Relaxed surfaces of Ag6SrO4 (Pnna)

Miller indices refer to the conventional cell with roughly a = 6.5 Å, b = 12.4 Å, c = 8.9 Å. A slab's termination, or an adsorbate's site, needn't be the most stable one. Unless it was free, the lattice is the bulk crystal's, which may come from another functional.

A (101) slab (48 Ag, 32 O and 8 Sr atoms), relaxed in r2SCAN with the first 40 atoms held:
88
Lattice="11.0491 0 0 0 12.459 0 0 0 25.5017" pbc="T T F"
Ag 8.344 1.51 10.852
Ag 2.819 4.719 10.852
Ag 3.029 1.51 11.005
Ag 8.553 4.719 11.005
O 10.275 7.723 10.955
O 4.75 10.966 10.955
Ag 0 0 11.151
Ag 5.525 6.229 11.151
O 6.299 1.493 11.347
O 0.774 4.736 11.347
Ag 2.496 7.74 11.298
Ag 8.02 10.949 11.298
Ag 8.23 7.74 11.45
Ag 2.705 10.949 11.45
Ag 5.521 9.207 11.759
Ag 11.045 9.481 11.759
O 6.424 7.516 12.546
O 0.899 11.172 12.546
Ag 1.451 3.115 12.955
Ag 6.975 3.115 12.955
Sr 5.422 0 13.085
O 3.189 1.493 13.103
O 8.714 4.736 13.103
Sr 10.947 6.229 13.085
O 2.01 7.516 13.354
O 7.534 11.172 13.354
Ag 9.716 2.978 13.588
Ag 4.191 3.252 13.588
Ag 9.139 0 13.779
Ag 3.614 6.229 13.779
Ag 3.037 9.207 13.97
Ag 8.562 9.481 13.97
O 10.743 1.287 14.204
O 5.219 4.943 14.204
Sr 1.806 0 14.473
Sr 7.331 6.229 14.473
O 9.564 7.723 14.455
O 4.039 10.966 14.455
Ag 0.253 9.344 14.603
Ag 5.778 9.344 14.603
O 7.142 1.526 7.863
Ag 5.28 2.746 7.888
Ag 10.805 3.484 7.888
O 1.617 4.703 7.863
Sr 9.215 0.034 7.987
Sr 3.69 6.196 7.987
O 5.627 7.585 8.223
O 0.102 11.104 8.223
Ag 2.531 2.924 8.336
Ag 8.056 3.306 8.336
Ag 7.286 6.358 8.684
Ag 6.756 9.211 8.708
Ag 1.232 9.477 8.708
Ag 1.761 12.33 8.684
O 3.46 1.151 8.895
O 8.984 5.078 8.895
O 2.252 7.713 9.121
O 7.776 10.975 9.121
Sr 5.709 0.042 9.356
Sr 0.185 6.187 9.356
Ag 4.05 9.228 9.424
Ag 9.575 9.46 9.424
O 10.155 1.31 9.736
O 4.631 4.919 9.736
Ag 11.028 2.966 10.612
Ag 5.503 3.264 10.612
O 6.347 1.343 15.067
O 0.823 4.886 15.067
Ag 7.294 3.028 15.836
Ag 1.769 3.201 15.836
Ag 4.485 1.565 16.011
Ag 10.01 4.665 16.011
O 6.49 7.869 16.097
O 0.965 10.819 16.097
Ag 9.737 1.596 16.211
Ag 4.212 4.633 16.211
Ag 7.339 0.066 16.379
O 2.526 1.45 16.427
O 8.05 4.78 16.427
Ag 1.814 6.164 16.379
Ag 10.398 7.512 16.498
Ag 4.873 11.176 16.498
Ag 4.573 7.637 16.792
Ag 10.097 11.052 16.792
Ag 1.811 9.128 16.923
Ag 7.335 9.561 16.923
O 2.73 7.454 17.654
O 8.255 11.234 17.654

A (031) slab (72 Ag, 48 O and 12 Sr atoms), relaxed in r2SCAN with the first 50 atoms held:
132
Lattice="6.4974 0 0 0 29.5639 0 0 0 26.8264" pbc="T T F"
Ag 3.855 1.912 11.53
O 2.649 6.112 11.466
Ag 2.643 16.694 11.53
O 3.848 20.894 11.466
O 3.848 12.494 11.594
O 2.649 27.276 11.594
Ag 4.598 6.758 12.013
Sr 4.873 10.259 11.974
Ag 1.9 21.539 12.013
Sr 1.624 25.041 11.974
Ag 6.004 3.674 12.198
Ag 0.494 18.456 12.198
Ag 2.755 4.317 12.497
Ag 3.742 19.099 12.497
O 6.2 8.001 12.572
O 0.297 22.783 12.572
O 5.898 0.519 12.898
O 0.6 15.301 12.898
Ag 1.349 1.353 13.04
Ag 5.148 16.135 13.04
O 2.952 9.346 13.197
O 3.546 24.128 13.197
Ag 0.606 5.964 13.413
Ag 0 13.355 13.413
Ag 3.249 13.355 13.413
Ag 5.891 20.746 13.413
Ag 0 28.137 13.413
Ag 3.249 28.137 13.413
O 2.952 2.582 13.629
O 3.546 17.364 13.629
Ag 1.349 10.575 13.787
Ag 5.148 25.357 13.787
O 5.898 11.409 13.928
O 0.6 26.191 13.928
O 6.2 3.927 14.254
Ag 2.755 7.611 14.33
O 0.297 18.709 14.254
Ag 3.742 22.393 14.33
Ag 6.004 8.254 14.628
Ag 0.494 23.036 14.628
Ag 4.598 5.17 14.814
Ag 1.9 19.952 14.814
Sr 4.873 1.669 14.852
Sr 1.624 16.451 14.852
O 2.649 14.216 15.232
O 3.848 28.998 15.232
Ag 3.855 10.016 15.296
Ag 2.643 24.798 15.296
O 2.649 5.816 15.36
O 3.848 20.598 15.36
O 3.555 12.503 7.429
O 2.871 27.214 7.494
Ag 5.143 13.567 8.127
Ag 1.285 28.323 8.146
Ag 1.883 13.325 8.3
Ag 4.547 28.104 8.287
Sr 4.997 1.92 8.432
Sr 1.491 16.626 8.418
Ag 3.621 10.855 8.661
Ag 3.518 21.9 8.702
Ag 2.805 25.533 8.663
O 6.124 29.433 8.729
O 0.299 14.661 8.762
Ag 0.024 26.065 8.837
Ag 6.371 11.299 8.894
O 0.448 7.083 9.026
O 5.668 21.984 9.013
Ag 1.019 22.886 9.238
Ag 5.191 8.079 9.291
O 3.053 1.365 9.497
Ag 6.411 5.244 9.547
O 3.462 16.201 9.501
Ag 6.316 20.125 9.514
Ag 3.697 5.727 9.57
O 3.654 9.257 9.932
O 2.751 23.84 9.853
Ag 1.358 2.439 10.017
O 0.633 18.245 9.984
O 5.926 3.296 10.099
Ag 5.111 17.382 10.07
Ag 2.551 19.628 10.074
Ag 3.753 14.303 10.534
Ag 2.736 29.078 10.541
O 0.429 10.435 10.718
O 6.072 25.187 10.686
Sr 1.61 8.311 10.867
Ag 0.394 14.821 10.874
Ag 6.054 29.557 10.862
Ag 1.938 11.783 11.087
Ag 4.568 26.576 11.066
Sr 4.83 23.178 11.169
Sr 1.667 3.532 15.657
Ag 4.559 14.927 15.74
Ag 1.929 0.134 15.76
Ag 6.103 11.889 15.952
Sr 4.887 18.399 15.959
Ag 0.443 26.717 15.965
O 0.426 1.523 16.14
O 6.068 16.275 16.108
Ag 2.744 12.407 16.292
Ag 3.761 27.196 16.286
O 0.571 23.414 16.728
Ag 3.946 7.082 16.752
O 5.864 8.465 16.843
Ag 1.387 9.328 16.756
Ag 5.139 24.271 16.809
O 2.844 17.453 16.894
O 3.746 2.87 16.973
Ag 0.181 6.585 17.313
O 3.035 10.509 17.325
Ag 2.8 20.983 17.257
Ag 0.086 21.466 17.28
O 3.444 25.344 17.329
Ag 1.306 18.631 17.536
Ag 5.478 3.824 17.589
O 0.83 4.726 17.814
O 6.05 19.627 17.8
Ag 0.126 15.411 17.932
Ag 6.473 0.645 17.99
Ag 2.979 4.81 18.124
O 6.198 12.049 18.064
O 0.373 26.841 18.098
Ag 3.692 1.177 18.163
Ag 2.876 15.855 18.166
Sr 5.006 10.084 18.409
Sr 1.5 24.79 18.394
Ag 4.614 13.385 18.526
Ag 1.95 28.17 18.539
Ag 1.354 13.143 18.699
Ag 5.212 27.951 18.681
O 3.626 29.06 19.332
O 2.942 14.207 19.398

A (101) slab (48 Ag, 32 O and 8 Sr atoms), relaxed in r2SCAN with the first 38 atoms held:
88
Lattice="11.0491 0 0 0 12.459 0 0 0 25.9105" pbc="T T F"
Ag 6.85 1.51 11.005
Ag 1.325 4.719 11.005
O 3.046 7.723 10.955
O 8.571 10.966 10.955
Ag 3.821 0 11.151
Ag 9.345 6.229 11.151
O 10.12 1.493 11.347
O 4.595 4.736 11.347
Ag 6.316 7.74 11.298
Ag 0.792 10.949 11.298
Ag 1.001 7.74 11.45
Ag 6.526 10.949 11.45
Ag 9.342 9.207 11.759
Ag 3.817 9.481 11.759
O 10.244 7.516 12.546
O 4.72 11.172 12.546
Ag 5.271 3.115 12.955
Ag 10.796 3.115 12.955
Sr 9.243 0 13.085
O 7.01 1.493 13.103
O 1.485 4.736 13.103
Sr 3.719 6.229 13.085
O 5.83 7.516 13.354
O 0.306 11.172 13.354
Ag 2.487 2.978 13.588
Ag 8.012 3.252 13.588
Ag 1.91 0 13.779
Ag 7.435 6.229 13.779
Ag 6.858 9.207 13.97
Ag 1.333 9.481 13.97
O 3.515 1.287 14.204
O 9.039 4.943 14.204
Sr 5.627 0 14.473
Sr 0.102 6.229 14.473
O 2.336 7.723 14.455
O 7.86 10.966 14.455
Ag 4.074 9.344 14.603
Ag 9.598 9.344 14.603
Ag 9.052 2.725 7.819
O 10.924 1.531 7.902
Sr 1.994 0.127 7.991
O 5.669 4.81 8.048
Sr 7.566 6.245 7.993
O 9.466 7.71 8.263
O 3.886 11.095 8.258
Ag 6.383 2.973 8.396
Ag 0.703 3.36 8.428
Ag 0.061 6.475 8.714
Ag 10.601 9.321 8.72
Ag 5.042 9.477 8.729
Ag 5.566 12.3 8.692
O 7.233 1.126 8.913
O 1.661 5.139 8.948
O 0.573 11.064 9.148
Sr 3.993 6.037 9.23
O 6.078 7.736 9.15
Sr 9.511 0.066 9.331
Ag 7.87 9.251 9.403
Ag 2.349 9.458 9.407
O 2.925 1.31 9.79
O 8.478 4.941 9.773
Ag 3.845 2.983 10.533
Ag 9.347 3.26 10.579
Ag 1.146 1.551 10.931
Ag 6.663 4.724 10.888
O 10.11 1.297 15.143
O 4.566 4.92 15.128
Ag 5.48 3.214 15.808
Ag 11.023 3.016 15.885
Ag 2.694 4.665 16.041
Ag 8.281 1.547 16.064
O 10.285 7.853 16.127
O 4.835 10.81 16.124
Ag 2.423 1.596 16.154
Ag 8.154 4.715 16.21
Ag 0.094 0.01 16.409
O 0.738 4.763 16.477
Ag 5.651 6.113 16.452
Ag 3.176 7.507 16.472
Ag 8.679 11.097 16.493
O 6.317 1.526 16.667
Ag 8.393 7.603 16.848
Ag 2.901 11.023 16.796
Ag 5.652 9.097 16.934
Ag 0.104 9.535 16.939
O 6.551 7.422 17.718
O 1.055 11.196 17.665
Ag 6.972 3.102 18.078

A (121) slab (72 Ag, 48 O and 12 Sr atoms), relaxed in r2SCAN with the first 52 atoms held:
132
Lattice="11.0491 0 0 -3.4076 16.3002 0 0 0 28.5074" pbc="T T F"
O 2.922 5.272 12.009
Ag 6.308 7.482 12.011
Ag 3.821 3.389 12.245
Ag 0.784 7.692 12.188
Ag 2.117 11.539 12.245
Ag 3.45 15.386 12.303
O 4.72 1.505 12.482
Ag -2.074 15.595 12.48
O 5.306 9.139 12.774
Ag 0.666 15.083 12.875
Ag 6.191 15.083 12.875
Ag 1.116 4.736 12.991
O 0.306 0.985 13.099
Ag 6.85 4.638 13.107
O 6.867 12.806 13.059
Ag -0.912 12.599 13.331
O 10.12 4.404 13.358
Ag 4.822 12.501 13.448
Sr 9.243 2.142 13.724
Ag 3.825 6.056 13.701
O 1.811 8.587 13.749
Sr 7.539 10.292 13.724
O 7.86 0.117 13.808
Ag 9.349 6.266 13.878
O 3.016 11.623 14.142
Ag 1.91 1.694 14.254
Ag 0.207 9.844 14.254
O 8.446 8.066 14.366
Ag 2.113 13.423 14.63
O 7.01 3.272 14.7
Sr 5.627 1.247 14.784
Sr 3.923 9.397 14.784
O -1.398 11.102 14.759
Ag 7.638 13.632 14.807
Ag 6.64 7.188 15.06
O 1.342 15.285 15.149
Ag 1.325 7.09 15.176
O 3.515 2.404 15.408
O 4.595 6.882 15.449
Ag 4.613 15.051 15.4
Ag -0.703 14.953 15.517
Ag -0.253 4.606 15.633
Ag 5.271 4.606 15.633
O 6.156 10.55 15.734
O 10.15 1.883 16.026
Ag 2.487 4.093 16.028
Ag 8.012 4.303 16.205
Ag 0 0 16.262
Ag -1.704 8.15 16.262
Ag -0.37 11.997 16.32
Ag 5.154 12.207 16.497
O -2.509 14.417 16.499
O 6.507 1.248 7.76
O 6.792 8.497 8.181
Ag 5.087 2.583 8.432
Ag 4.193 10.896 8.614
Ag 4.833 8.256 8.809
Ag 2.252 2.192 9.051
Ag 7.769 2.188 9.129
O -0.461 16.18 9.098
O 3.939 4.098 9.184
Ag 2.887 16.104 9.218
Ag 7.244 6.886 9.444
O 2.892 7.896 9.424
Ag -0.701 8.456 9.448
Ag -2.43 15.877 9.65
Sr 2.142 5.523 9.699
Ag 7.689 9.581 9.688
Sr 0.446 13.942 9.74
Ag 1.985 9.703 9.757
O 5.673 11.989 9.761
O 0.674 3.62 9.871
Ag 5.613 4.738 10.258
O 1.203 11.54 10.288
Ag 4.148 13.302 10.269
O 6.857 15.076 10.421
O -0.105 6.723 10.567
O 2.53 14.554 10.623
Ag 9.372 0.584 10.693
Ag 3.794 0.708 10.807
Sr 9.694 4.619 10.798
Sr 7.656 12.913 10.821
Ag -0.637 10.834 10.9
O 8.592 2.506 11.137
O 7.334 5.698 11.241
Ag 5.224 10.551 11.236
Ag 0.76 2.207 11.408
O 8.448 10.479 11.404
Ag 6.542 2.083 11.597
Ag 3.565 8.094 11.594
O -1.02 13.879 11.657
Ag 9.069 8.134 11.842
Ag 2.391 11.712 16.719
Ag 8.321 1.262 16.915
O 1.549 5.822 16.859
Ag 7.883 11.659 16.871
Ag 2.968 1.128 17.064
O 2.993 9.303 17.082
O 4.157 13.937 17.168
Ag 6.459 9.134 17.297
O 6.205 0.995 17.37
Ag 1.028 8.911 17.55
Ag 0.042 2.677 17.68
Sr 3.871 6.888 17.706
Sr 1.87 15.058 17.719
Ag 5.153 2.797 17.774
O 9.181 5.094 17.771
O 0.545 13.025 17.901
Ag 7.646 6.426 18.222
O -0.8 8.164 18.2
Ag 5.819 14.749 18.239
O 4.483 4.67 18.486
O 6.016 7.539 18.692
Ag -1.656 10.006 18.672
Ag 3.678 10.364 18.748
O -0.238 16.101 18.659
Sr 0.099 5.887 18.758
Sr -1.725 14.185 18.791
Ag 2.671 3.843 19.048
Ag 0.903 11.223 19.032
O -2.458 11.867 18.996
Ag 7.035 1.502 19.321
Ag 8.865 3.644 19.311
O 7.436 15.543 19.311
Ag 1.498 1.128 19.443
O 0.688 3.548 19.453
Ag 6.58 11.63 19.532
Ag 6.339 4.425 19.637
Ag 9.699 0.782 19.99
Ag 5.658 9.095 20.064
O 4.756 11.015 20.351
O 8.392 2.237 20.726

A (111) slab (72 Ag, 48 O and 12 Sr atoms), relaxed in r2SCAN with the first 68 atoms held:
132
Lattice="11.0491 0 0 3.8207 13.522 0 0 0 31.4971" pbc="T T F"
Ag 8.012 4.092 11.994
O 12.534 5.648 12.124
O 10.15 1.728 12.542
Ag 9.342 10.29 12.624
O 8.571 12.222 12.567
Sr 3.719 7.031 12.688
O 10.244 8.426 12.692
Ag 3.817 10.542 12.73
Ag 11.841 12.073 12.875
Ag 6.526 12.014 13.016
O 9.039 5.41 13.219
Ag 0 0 13.327
Ag 7.435 6.761 13.327
O 5.83 8.112 13.436
Ag 8.344 1.508 13.639
Ag 3.029 1.449 13.779
Ag 11.053 2.98 13.925
Ag 5.528 3.232 14.031
O 4.626 5.096 13.963
Sr 11.151 6.491 13.967
O 6.299 1.3 14.088
O 4.72 11.794 14.113
O 2.336 7.874 14.531
Ag 6.858 9.43 14.661
Ag 12.383 9.683 14.767
Ag 2.819 4.464 14.886
O 11.355 11.48 14.857
Ag 8.553 4.405 15.027
Sr 9.243 12.77 15.109
O 11.824 4.288 15.349
Ag 4.074 9.311 15.297
Ag 9.598 9.311 15.297
O 3.189 0.618 15.706
Ag 5.525 5.74 15.749
Ag 12.959 12.501 15.749
O 7.86 10.862 15.791
O 10.275 7.192 16.149
Ag 1.451 2.169 16.2
Ag 6.975 2.169 16.2
Sr 5.627 12.231 16.388
Ag 2.496 7.074 16.471
O 10.743 -0.001 16.64
Ag 8.23 7.015 16.611
Ag 9.716 1.797 16.73
Ag 4.191 2.049 16.836
O 8.714 3.605 16.966
O 4.75 10.18 17.409
O 10.15 13.207 17.384
Sr 10.947 4.988 17.53
O 6.424 6.383 17.534
Ag 5.521 8.247 17.466
Ag 11.045 8.5 17.572
Ag 8.02 10.031 17.718
Ag 13.754 9.972 17.858
O 5.219 3.368 18.061
Ag 3.614 4.719 18.17
Ag 11.049 11.48 18.17
O 2.01 6.069 18.278
Ag 8.344 12.987 18.481
Ag 14.078 12.928 18.622
Ag 7.232 0.937 18.767
O 11.854 3.054 18.805
Sr 7.331 4.449 18.809
Ag 1.708 1.19 18.873
O 6.299 12.779 18.93
O 11.948 9.752 18.955
O 9.564 5.832 19.373
Ag 3.037 7.388 19.503
O 2.929 4.02 8.124
Ag 12.023 3.917 8.744
O 8.66 7.304 9.028
Ag 9.403 5.413 9.161
Ag 6.865 4.227 9.304
Ag 3.919 5.397 9.267
O 10.09 3.477 9.353
Ag 3.346 2.7 9.696
O 6.501 10.066 9.689
Ag 6.783 6.91 9.782
Ag 5.112 11.58 9.878
Ag 11.942 6.495 10.149
O 3.848 13.198 10.134
Sr 9.319 1.31 10.252
Ag 10.631 10.984 10.303
Ag 13.43 11.391 10.548
O 4.959 6.497 10.649
Ag 7.806 11.335 10.656
O 7.107 2.617 10.782
Ag 9.477 7.958 10.784
O 11.566 12.907 10.871
Ag 1.719 0.637 10.961
O 2.968 9.281 11.314
Ag 10.786 4.235 11.401
Ag 5.239 4.358 11.516
Sr 5.772 0.783 11.619
Ag 6.189 9.119 11.555
O 3.435 1.768 11.651
Ag 12.07 9.004 11.816
Ag 2.432 3.738 12.075
Ag 8.523 7.702 19.627
Ag 10.076 2.312 19.737
O 7.611 9.616 19.737
Sr 5.335 10.655 19.799
Ag 5.721 6.96 19.865
Ag 4.76 2.337 19.951
Ag 11.231 7.224 20.098
O 8.013 2.18 20.185
Ag 1.689 3.891 20.54
O 14.229 11.91 20.506
Ag 9.223 10.7 20.578
O 3.935 8.833 20.78
Ag 12.432 13.41 20.916
Ag 3.179 0.147 21.018
O 6.451 4.75 21.049
Ag 9.765 4.911 21.29
Sr 12.717 10.055 21.255
O 10.874 11.713 21.417
Ag 4.437 4.936 21.493
Ag 4.215 13.329 21.552
Ag 9.725 13.367 21.705
O 4.949 1.659 22.062
Ag 7.239 6.37 22.133
O 11.54 8.156 22.137
Ag 5.607 8.542 22.073
Sr 7.285 2.882 22.286
Ag 12.543 6.36 22.335
O 2.579 4.584 22.365
Ag 9.457 8.211 22.446
O 1.566 1.115 22.579
Ag 10.942 2.406 22.619
O 9.401 3.671 22.916
O 7.438 8.214 23.031
Sr 3.145 2.525 23.317

A (010) slab (48 Ag, 32 O and 8 Sr atoms), relaxed in r2SCAN:
88
Lattice="6.4974 0 0 0 17.8736 0 0 0 27.859" pbc="T T F"
Sr 1.482 9.727 7.993
Sr 4.73 17.083 7.993
O 0.453 11.899 8.278
O 3.701 14.911 8.278
Ag 2.212 13.19 8.607
Ag 5.461 13.621 8.607
O 0.391 3.378 8.853
O 3.64 5.559 8.853
Ag 5.202 10.917 8.958
Ag 1.953 15.894 8.958
O 3.635 0.833 9.227
Ag 2.005 2.156 9.187
Ag 5.254 6.781 9.187
O 0.386 8.104 9.227
Ag 5.233 2.238 9.274
Ag 1.985 6.698 9.274
O 3.337 10.094 9.256
O 0.088 16.716 9.256
Ag 0.412 4.437 10.621
Ag 3.66 4.5 10.621
Ag 0.457 0.255 10.83
Ag 3.705 8.681 10.83
Ag 3.053 11.529 10.808
Ag 0.348 12.417 10.843
Ag 3.596 14.393 10.843
Ag 6.301 15.281 10.808
Ag 0.353 9.218 11.002
Ag 3.602 17.592 11.002
Ag 5.282 2.375 12.299
Ag 2.034 6.561 12.299
O 3.346 12.803 12.44
O 0.097 14.007 12.44
O 3.76 3.736 12.541
O 0.512 5.201 12.541
O 0.647 1.409 12.55
O 3.895 7.528 12.55
O 0.447 10.534 12.608
O 3.696 16.277 12.608
Ag 4.967 11.379 12.756
Ag 1.719 15.432 12.756
Sr 1.714 3.317 13.715
Sr 4.962 5.62 13.715
Ag 0 0 13.929
Ag 3.249 0 13.929
Ag 0 8.937 13.929
Ag 3.249 8.937 13.929
Sr 1.535 12.254 14.143
Sr 4.784 14.557 14.143
Ag 4.779 2.442 15.103
Ag 1.53 6.495 15.103
O 2.802 1.597 15.251
O 6.05 7.34 15.251
O 2.602 10.346 15.309
O 5.986 12.673 15.318
O 2.737 14.138 15.318
O 5.851 16.465 15.309
O 6.4 3.866 15.419
O 3.152 5.07 15.419
Ag 4.464 11.312 15.56
Ag 1.215 15.498 15.56
Ag 2.896 0.281 16.857
Ag 6.144 8.655 16.857
Ag 2.901 3.48 17.016
Ag 6.15 5.457 17.016
Ag 2.792 9.192 17.029
Ag 6.041 17.618 17.029
Ag 0.196 2.592 17.051
Ag 3.445 6.345 17.051
Ag 2.837 13.374 17.238
Ag 6.086 13.437 17.238
O 6.409 1.158 18.603
O 3.161 7.779 18.603
O 6.111 9.769 18.632
Ag 4.513 11.175 18.585
Ag 1.264 15.635 18.585
O 2.863 17.041 18.632
Ag 1.243 11.093 18.672
Ag 4.492 15.718 18.672
Ag 4.544 1.98 18.901
Ag 1.296 6.957 18.901
O 2.857 12.315 19.006
O 6.106 14.496 19.006
Ag 1.037 4.253 19.252
Ag 4.285 4.684 19.252
O 2.796 2.963 19.581
O 6.045 5.974 19.581
Sr 1.767 0.79 19.866
Sr 5.016 8.146 19.866
